Relaxed structures from a DFT study of CH3C(CH3)NH adsorbed on Mo(321)

They can include metastable forms and reference structures, such as a clean host or a free molecule. Learned potentials proposed many of the starting structures, and made any amorphous part.

A slab (C3H7Mo66N), relaxed in rev-vdW-DF2 with the first 30 atoms held:
77
Lattice="9.9571 0 0 -1.9914 11.1768 0 0 0 25" pbc="T T F"
Mo 0 0 6
Mo 7.966 1.863 6
Mo 5.974 3.726 6
Mo 3.983 5.588 6
Mo 1.991 7.451 6
Mo 0 9.314 6
Mo 2.987 0.532 6.841
Mo 0.996 2.395 6.841
Mo 8.961 4.258 6.841
Mo 6.97 6.121 6.841
Mo 4.978 7.983 6.841
Mo 2.987 9.846 6.841
Mo 5.974 1.065 7.683
Mo 3.983 2.927 7.683
Mo 1.991 4.79 7.683
Mo 0 6.653 7.683
Mo 7.966 8.516 7.683
Mo 5.974 10.379 7.683
Mo 8.961 1.597 8.525
Mo 6.97 3.46 8.525
Mo 4.978 5.322 8.525
Mo 2.987 7.185 8.525
Mo 0.996 9.048 8.525
Mo -0.996 10.911 8.525
Mo 3.983 0.266 9.366
Mo 1.991 2.129 9.366
Mo 0 3.992 9.366
Mo 7.966 5.854 9.366
Mo 5.974 7.717 9.366
Mo 3.983 9.58 9.366
Mo 6.991 0.792 10.221
Mo 4.995 2.652 10.215
Mo 3.003 4.522 10.213
Mo 1.015 6.391 10.214
Mo -0.973 8.249 10.219
Mo 6.996 10.113 10.22
Mo 0.034 1.309 11.068
Mo 7.997 3.164 11.067
Mo 6.012 5.027 11.066
Mo 4.018 6.891 11.065
Mo 2.031 8.755 11.068
Mo 0.044 10.624 11.074
Mo 0.999 3.737 11.848
Mo 2.991 1.866 11.881
Mo -0.962 5.576 11.903
Mo 7.005 7.434 11.9
Mo 5.014 9.296 11.904
Mo 3.023 11.166 11.916
Mo 7.988 0.513 12.785
Mo 5.989 2.375 12.791
Mo 3.988 4.221 12.759
Mo 2.004 6.066 12.777
Mo 0.02 7.969 12.778
Mo 7.989 9.83 12.77
Mo 0.994 1.128 13.454
Mo 8.951 2.97 13.472
Mo 6.936 4.819 13.478
Mo 4.94 6.656 13.469
Mo 2.958 8.53 13.477
Mo 0.981 10.397 13.48
Mo -0.002 5.273 14.235
Mo 7.921 7.165 14.216
Mo 5.945 9.013 14.219
Mo 3.998 1.54 14.303
Mo 1.971 3.439 14.329
Mo 3.971 10.851 14.255
N 3.213 2.793 15.928
H 3.88 3.539 16.169
H 1.546 0.754 16.317
C 3.566 1.548 16.505
C 2.421 0.68 16.981
H 5.583 2.176 17.049
H 0.727 10.8 17.036
C 4.741 1.597 17.459
H 5.102 0.581 17.681
H 2.105 1.002 17.995
H 4.44 2.058 18.421

A slab (C3H7Mo66N), relaxed in rev-vdW-DF2 with the first 30 atoms held:
77
Lattice="9.9571 0 0 -1.9914 11.1768 0 0 0 25" pbc="T T F"
Mo 0 0 6
Mo 7.966 1.863 6
Mo 5.974 3.726 6
Mo 3.983 5.588 6
Mo 1.991 7.451 6
Mo 0 9.314 6
Mo 2.987 0.532 6.841
Mo 0.996 2.395 6.841
Mo 8.961 4.258 6.841
Mo 6.97 6.121 6.841
Mo 4.978 7.983 6.841
Mo 2.987 9.846 6.841
Mo 5.974 1.065 7.683
Mo 3.983 2.927 7.683
Mo 1.991 4.79 7.683
Mo 0 6.653 7.683
Mo 7.966 8.516 7.683
Mo 5.974 10.379 7.683
Mo 8.961 1.597 8.525
Mo 6.97 3.46 8.525
Mo 4.978 5.322 8.525
Mo 2.987 7.185 8.525
Mo 0.996 9.048 8.525
Mo -0.996 10.911 8.525
Mo 3.983 0.266 9.366
Mo 1.991 2.129 9.366
Mo 0 3.992 9.366
Mo 7.966 5.854 9.366
Mo 5.974 7.717 9.366
Mo 3.983 9.58 9.366
Mo 6.986 0.785 10.217
Mo 4.996 2.654 10.219
Mo 3.01 4.524 10.212
Mo 1.021 6.387 10.216
Mo -0.969 8.246 10.218
Mo 6.994 10.108 10.218
Mo 0.025 1.304 11.062
Mo 8.008 3.162 11.07
Mo 6.011 5.031 11.066
Mo 4.023 6.889 11.072
Mo 2.036 8.766 11.074
Mo 0.043 10.621 11.074
Mo 2.979 1.863 11.835
Mo 5.004 0.011 11.932
Mo 1.03 3.717 11.9
Mo -0.955 5.569 11.899
Mo 7.012 7.431 11.902
Mo 5.02 9.292 11.901
Mo 6.021 2.39 12.746
Mo 7.971 0.497 12.793
Mo 4.005 4.196 12.781
Mo 2.022 6.106 12.768
Mo 0.033 7.971 12.77
Mo 7.989 9.831 12.776
Mo 0.976 1.11 13.456
Mo 8.929 2.96 13.482
Mo 6.943 4.803 13.477
Mo 4.955 6.664 13.48
Mo 2.985 8.56 13.483
Mo 0.984 10.432 13.482
Mo 1.977 3.429 14.24
Mo -0.023 5.299 14.216
Mo 7.954 7.148 14.215
Mo 5.966 8.995 14.235
Mo 3.917 1.578 14.325
Mo 3.995 10.855 14.309
N 5.31 0.898 15.885
H 5.972 1.642 16.142
H 1.483 10.14 16.227
C 4.026 1.057 16.48
C 1.348 10.968 16.945
H 4.361 3.139 17.05
H 0.27 11.134 17.08
C 3.922 2.213 17.454
H 2.87 2.415 17.704
H 1.773 10.632 17.913
H 4.449 1.972 18.399

A slab (C3H7Mo66N), relaxed in rev-vdW-DF2 with the first 30 atoms held:
77
Lattice="9.9571 0 0 -1.9914 11.1768 0 0 0 25" pbc="T T F"
Mo 0 0 6
Mo 7.966 1.863 6
Mo 5.974 3.726 6
Mo 3.983 5.588 6
Mo 1.991 7.451 6
Mo 0 9.314 6
Mo 2.987 0.532 6.841
Mo 0.996 2.395 6.841
Mo 8.961 4.258 6.841
Mo 6.97 6.121 6.841
Mo 4.978 7.983 6.841
Mo 2.987 9.846 6.841
Mo 5.974 1.065 7.683
Mo 3.983 2.927 7.683
Mo 1.991 4.79 7.683
Mo 0 6.653 7.683
Mo 7.966 8.516 7.683
Mo 5.974 10.379 7.683
Mo 8.961 1.597 8.525
Mo 6.97 3.46 8.525
Mo 4.978 5.322 8.525
Mo 2.987 7.185 8.525
Mo 0.996 9.048 8.525
Mo -0.996 10.911 8.525
Mo 3.983 0.266 9.366
Mo 1.991 2.129 9.366
Mo 0 3.992 9.366
Mo 7.966 5.854 9.366
Mo 5.974 7.717 9.366
Mo 3.983 9.58 9.366
Mo 6.995 0.798 10.216
Mo 5.005 2.658 10.218
Mo 3.011 4.519 10.218
Mo 1.011 6.373 10.217
Mo -0.979 8.243 10.219
Mo 6.992 10.113 10.212
Mo 0.04 1.3 11.072
Mo 8.011 3.178 11.074
Mo 6.018 5.033 11.074
Mo 4.008 6.892 11.062
Mo 2.034 8.75 11.07
Mo 0.036 10.619 11.066
Mo 6.961 7.451 11.835
Mo 3.029 1.842 11.902
Mo 1.037 3.704 11.902
Mo -0.97 5.599 11.932
Mo 5.013 9.305 11.9
Mo 3.027 11.158 11.899
Mo 0.046 7.978 12.746
Mo 7.996 0.517 12.768
Mo 6.007 2.383 12.77
Mo 4.006 4.243 12.776
Mo 1.996 6.086 12.794
Mo 7.988 9.784 12.781
Mo 0.972 1.075 13.48
Mo 8.959 2.972 13.483
Mo 6.958 4.844 13.482
Mo 4.959 6.698 13.456
Mo 2.955 8.548 13.482
Mo 0.969 10.391 13.476
Mo 3.971 1.56 14.215
Mo 1.983 3.407 14.236
Mo 5.959 9.017 14.24
Mo 3.96 10.887 14.216
Mo 0.012 5.267 14.309
Mo 7.9 7.168 14.324
N -0.661 6.493 15.884
H 0.004 7.237 16.134
H 7.454 4.566 16.24
C 8.014 6.659 16.482
C 7.325 5.398 16.954
H 8.357 8.742 17.043
H 6.248 5.569 17.092
C 7.917 7.819 17.452
H 6.866 8.026 17.704
H 7.751 5.065 17.923
H 8.445 7.579 18.397

A slab (C3H7Mo66N), relaxed in rev-vdW-DF2 with the first 30 atoms held:
77
Lattice="9.9571 0 0 -1.9914 11.1768 0 0 0 25" pbc="T T F"
Mo 0 0 6
Mo 7.966 1.863 6
Mo 5.974 3.726 6
Mo 3.983 5.588 6
Mo 1.991 7.451 6
Mo 0 9.314 6
Mo 2.987 0.532 6.841
Mo 0.996 2.395 6.841
Mo 8.961 4.258 6.841
Mo 6.97 6.121 6.841
Mo 4.978 7.983 6.841
Mo 2.987 9.846 6.841
Mo 5.974 1.065 7.683
Mo 3.983 2.927 7.683
Mo 1.991 4.79 7.683
Mo 0 6.653 7.683
Mo 7.966 8.516 7.683
Mo 5.974 10.379 7.683
Mo 8.961 1.597 8.525
Mo 6.97 3.46 8.525
Mo 4.978 5.322 8.525
Mo 2.987 7.185 8.525
Mo 0.996 9.048 8.525
Mo -0.996 10.911 8.525
Mo 3.983 0.266 9.366
Mo 1.991 2.129 9.366
Mo 0 3.992 9.366
Mo 7.966 5.854 9.366
Mo 5.974 7.717 9.366
Mo 3.983 9.58 9.366
Mo 6.982 0.789 10.222
Mo 4.999 2.654 10.217
Mo 3.007 4.531 10.209
Mo 1.018 6.382 10.218
Mo -0.974 8.246 10.216
Mo 6.993 10.109 10.222
Mo 0.034 1.301 11.064
Mo 8.004 3.16 11.069
Mo 6.013 5.028 11.068
Mo 4.023 6.896 11.066
Mo 2.039 8.759 11.065
Mo 0.043 10.618 11.071
Mo 2.993 1.869 11.837
Mo 1.031 3.714 11.9
Mo -0.96 5.566 11.901
Mo 7.007 7.431 11.903
Mo 5.016 9.301 11.903
Mo 3.005 11.173 11.932
Mo 7.966 0.501 12.802
Mo 5.965 2.364 12.777
Mo 3.998 4.231 12.765
Mo 2.014 6.103 12.772
Mo 0.029 7.969 12.766
Mo 7.988 9.831 12.773
Mo 1.013 1.099 13.46
Mo 8.931 2.949 13.47
Mo 6.937 4.81 13.469
Mo 4.95 6.685 13.482
Mo 2.976 8.553 13.481
Mo 0.965 10.382 13.453
Mo 1.997 3.446 14.236
Mo -0.031 5.293 14.216
Mo 7.954 7.148 14.22
Mo 5.97 9.008 14.236
Mo 3.991 1.627 14.326
Mo 3.991 10.857 14.327
H 6.777 2.559 15.909
N 4.989 0.57 15.973
C 4.759 1.917 16.387
H 2.391 11.074 16.46
C 5.984 2.765 16.642
H 5.736 3.837 16.586
H 2.774 1.5 17.21
C 3.688 2.067 17.45
H 3.41 3.125 17.569
H 6.385 2.558 17.655
H 4.063 1.711 18.431

A slab (C3H7Mo66N), relaxed in rev-vdW-DF2 with the first 30 atoms held:
77
Lattice="9.9571 0 0 -1.9914 11.1768 0 0 0 25" pbc="T T F"
Mo 0 0 6
Mo 7.966 1.863 6
Mo 5.974 3.726 6
Mo 3.983 5.588 6
Mo 1.991 7.451 6
Mo 0 9.314 6
Mo 2.987 0.532 6.841
Mo 0.996 2.395 6.841
Mo 8.961 4.258 6.841
Mo 6.97 6.121 6.841
Mo 4.978 7.983 6.841
Mo 2.987 9.846 6.841
Mo 5.974 1.065 7.683
Mo 3.983 2.927 7.683
Mo 1.991 4.79 7.683
Mo 0 6.653 7.683
Mo 7.966 8.516 7.683
Mo 5.974 10.379 7.683
Mo 8.961 1.597 8.525
Mo 6.97 3.46 8.525
Mo 4.978 5.322 8.525
Mo 2.987 7.185 8.525
Mo 0.996 9.048 8.525
Mo -0.996 10.911 8.525
Mo 3.983 0.266 9.366
Mo 1.991 2.129 9.366
Mo 0 3.992 9.366
Mo 7.966 5.854 9.366
Mo 5.974 7.717 9.366
Mo 3.983 9.58 9.366
Mo 6.993 0.795 10.222
Mo 4.99 2.651 10.222
Mo 3.008 4.516 10.217
Mo 1.016 6.393 10.209
Mo -0.974 8.244 10.218
Mo 6.992 10.108 10.216
Mo 0.043 1.304 11.071
Mo 7.999 3.163 11.064
Mo 6.013 5.022 11.069
Mo 4.021 6.89 11.068
Mo 2.032 8.758 11.066
Mo 0.047 10.622 11.065
Mo 1.001 3.732 11.837
Mo 3.005 1.858 11.932
Mo -0.961 5.577 11.9
Mo 7.005 7.429 11.901
Mo 5.016 9.294 11.903
Mo 3.025 11.164 11.903
Mo 7.988 0.517 12.773
Mo 5.975 2.363 12.802
Mo 3.974 4.226 12.777
Mo 2.006 6.094 12.764
Mo 0.022 7.966 12.772
Mo 7.994 9.832 12.766
Mo 0.965 1.068 13.453
Mo 8.978 2.961 13.46
Mo 6.94 4.811 13.469
Mo 4.945 6.672 13.47
Mo 2.959 8.547 13.482
Mo 0.984 10.415 13.481
Mo 0.006 5.308 14.236
Mo 7.935 7.156 14.216
Mo 5.963 9.01 14.22
Mo 3.979 10.87 14.236
Mo 3.991 1.541 14.327
Mo 1.999 3.488 14.326
H 4.784 4.411 15.907
N 2.994 2.426 15.973
C 2.765 3.773 16.388
H 2.385 1.753 16.456
C 3.991 4.62 16.64
H 3.745 5.691 16.583
H 0.784 3.351 17.215
C 1.695 3.922 17.453
H 1.414 4.979 17.57
H 4.393 4.413 17.653
H 2.073 3.569 18.434
